Relaxed structures from a DFT study of the Σ3 (55-4)/(-1-18)[1-10] asymmetric tilt grain boundary in bcc Ta

They can include metastable forms and reference structures, such as a clean host or a free molecule. Learned potentials proposed many of the starting structures, and made any amorphous part.

One form of the boundary (Ta65), relaxed in r2SCAN:
65
Lattice="4.6737 0 0 -2.3369 9.4924 -0.0081 -2.3369 4.1688 26.5838" pbc="T T T"
Ta 1.168 7.466 0.233
Ta 3.505 3.461 0.608
Ta -1.168 8.915 1.011
Ta 1.168 4.896 1.425
Ta 3.505 0.861 1.826
Ta -1.168 6.328 2.266
Ta 1.168 2.281 2.563
Ta 1.168 7.766 3.09
Ta 3.505 3.722 3.472
Ta -1.168 9.148 3.833
Ta 1.168 5.247 4.269
Ta 3.505 1.122 4.661
Ta -1.168 6.472 5.237
Ta 1.168 2.823 5.272
Ta 1.168 8.062 5.953
Ta -1.168 10.044 6.488
Ta -1.168 3.459 6.637
Ta 1.168 5.501 7.149
Ta -1.168 7.728 7.743
Ta 1.168 10.166 8.008
Ta 1.168 2.96 8.351
Ta -1.168 5.231 8.825
Ta 1.168 7.554 9.26
Ta -1.168 9.885 9.628
Ta 3.505 2.669 9.993
Ta 1.168 4.96 10.417
Ta -1.168 7.255 10.875
Ta 1.168 9.573 11.264
Ta 1.168 2.392 11.635
Ta -1.168 4.65 12.074
Ta 1.168 6.945 12.495
Ta -1.168 9.301 12.879
Ta 1.168 11.565 13.286
Ta 1.168 4.337 13.708
Ta -1.168 6.693 14.092
Ta 1.168 8.988 14.513
Ta -1.168 11.247 14.953
Ta -1.168 4.065 15.323
Ta 1.168 6.383 15.712
Ta -1.168 8.679 16.171
Ta -3.505 10.969 16.594
Ta 1.168 3.753 16.959
Ta -1.168 6.084 17.327
Ta 1.168 8.408 17.762
Ta -1.168 10.678 18.236
Ta -1.168 3.473 18.579
Ta 1.168 5.91 18.845
Ta -1.168 8.138 19.439
Ta 1.168 10.179 19.951
Ta 1.168 3.594 20.099
Ta -1.168 5.576 20.634
Ta -1.168 10.815 21.315
Ta 1.168 7.166 21.35
Ta -3.505 12.517 21.926
Ta -1.168 8.391 22.319
Ta 1.168 4.491 22.754
Ta -3.505 9.916 23.115
Ta -1.168 5.873 23.498
Ta -1.168 11.357 24.024
Ta 1.168 7.311 24.321
Ta -3.505 12.778 24.761
Ta -1.168 8.742 25.163
Ta 1.168 4.724 25.576
Ta -3.505 10.178 25.979
Ta -1.168 6.172 26.354

One form of the boundary (Ta128), relaxed in r2SCAN:
128
Lattice="9.3474 0 0.0078 -2.3369 9.4924 -0.0104 2.3082 4.7956 26.227" pbc="T T T"
Ta 0 0 0
Ta -0.002 5.479 0.38
Ta 4.674 5.458 0.438
Ta 2.34 1.475 0.758
Ta 7.01 1.408 0.893
Ta 2.341 6.904 1.21
Ta 7.002 6.894 1.215
Ta -0.01 2.883 1.627
Ta 4.685 2.888 1.641
Ta -0.003 8.349 1.901
Ta 4.673 8.28 2.087
Ta 2.347 4.358 2.412
Ta 7.001 4.297 2.452
Ta 2.363 9.781 2.838
Ta 6.981 9.777 2.839
Ta -0.011 5.711 3.248
Ta 4.682 5.679 3.422
Ta 2.342 1.898 3.543
Ta 7.008 1.653 3.698
Ta 2.305 7.226 4.033
Ta 7.036 7.217 4.034
Ta -0.028 3.003 4.543
Ta 4.694 3.013 4.627
Ta 0.001 9.027 4.577
Ta 4.671 8.416 4.964
Ta 2.307 4.732 5.208
Ta 7.039 4.7 5.211
Ta -0.015 6.865 5.882
Ta 2.385 9.768 5.877
Ta 6.953 9.761 5.859
Ta 6.987 2.221 6.425
Ta 2.356 2.277 6.429
Ta 4.663 4.841 6.781
Ta 0.005 4.495 6.934
Ta 2.503 7.059 7.12
Ta 6.824 7.058 7.119
Ta 0.002 9.262 7.622
Ta 4.658 9.264 7.685
Ta 4.669 2.145 8.037
Ta 9.352 2.052 8.069
Ta 2.383 4.42 8.416
Ta 6.96 4.432 8.416
Ta -0.006 6.707 8.818
Ta 4.666 6.732 8.895
Ta 2.317 9.018 9.244
Ta 7.019 9.003 9.242
Ta 2.355 1.811 9.64
Ta 6.989 1.845 9.661
Ta 4.671 4.125 10.059
Ta 9.347 4.128 10.057
Ta 2.332 6.419 10.457
Ta 7.007 6.428 10.456
Ta 0.002 8.719 10.856
Ta 4.664 8.748 10.877
Ta 2.331 11.018 11.29
Ta 7.011 11.027 11.291
Ta 2.338 3.822 11.69
Ta 7.007 3.836 11.687
Ta 4.668 6.137 12.105
Ta 9.347 6.143 12.08
Ta 2.33 8.419 12.507
Ta 7.01 8.431 12.498
Ta -0.004 10.714 12.917
Ta 4.672 10.726 12.91
Ta 4.669 3.538 13.319
Ta 9.345 3.55 13.312
Ta 2.331 5.834 13.731
Ta 7.011 5.846 13.723
Ta -0.006 8.122 14.149
Ta 4.672 8.128 14.125
Ta 2.334 10.429 14.542
Ta 7.002 10.442 14.539
Ta 2.329 3.237 14.938
Ta 7.01 3.247 14.939
Ta 4.677 5.517 15.352
Ta 9.339 5.546 15.373
Ta 2.333 7.837 15.773
Ta 7.009 7.846 15.773
Ta -0.006 10.137 16.172
Ta 4.669 10.14 16.17
Ta 2.351 12.419 16.569
Ta 6.985 12.454 16.59
Ta 7.023 5.246 16.985
Ta 2.322 5.262 16.988
Ta 4.674 7.533 17.334
Ta 9.346 7.557 17.412
Ta 2.381 9.833 17.813
Ta 6.957 9.845 17.814
Ta 4.672 12.12 18.192
Ta -0.011 12.213 18.16
Ta 4.682 5.001 18.544
Ta 9.339 5.003 18.607
Ta 2.516 7.207 19.11
Ta 6.838 7.206 19.11
Ta 9.336 9.77 19.295
Ta 4.677 9.424 19.448
Ta 2.354 12.044 19.804
Ta 6.984 11.988 19.8
Ta 9.356 7.4 20.347
Ta 2.388 4.503 20.37
Ta 6.955 4.497 20.352
Ta 7.034 9.532 21.022
Ta 2.302 9.564 21.019
Ta 4.67 5.848 21.266
Ta 4.646 11.252 21.603
Ta 9.339 5.238 21.652
Ta 9.368 11.262 21.686
Ta 2.305 7.048 22.196
Ta 7.036 7.038 22.197
Ta 2.332 12.611 22.531
Ta 6.999 12.367 22.686
Ta 4.659 8.586 22.807
Ta 9.352 8.553 22.982
Ta 2.36 4.488 23.39
Ta 6.977 4.484 23.392
Ta 6.994 9.907 23.818
Ta 2.34 9.967 23.777
Ta 4.668 5.984 24.142
Ta 9.344 5.916 24.328
Ta 4.656 11.376 24.588
Ta 9.35 11.382 24.602
Ta 2.338 7.37 25.014
Ta 7 7.361 25.019
Ta 2.331 12.857 25.336
Ta 7 12.789 25.471
Ta 4.667 8.807 25.792
Ta 9.343 8.785 25.85
Ta 6.982 4.796 26.227
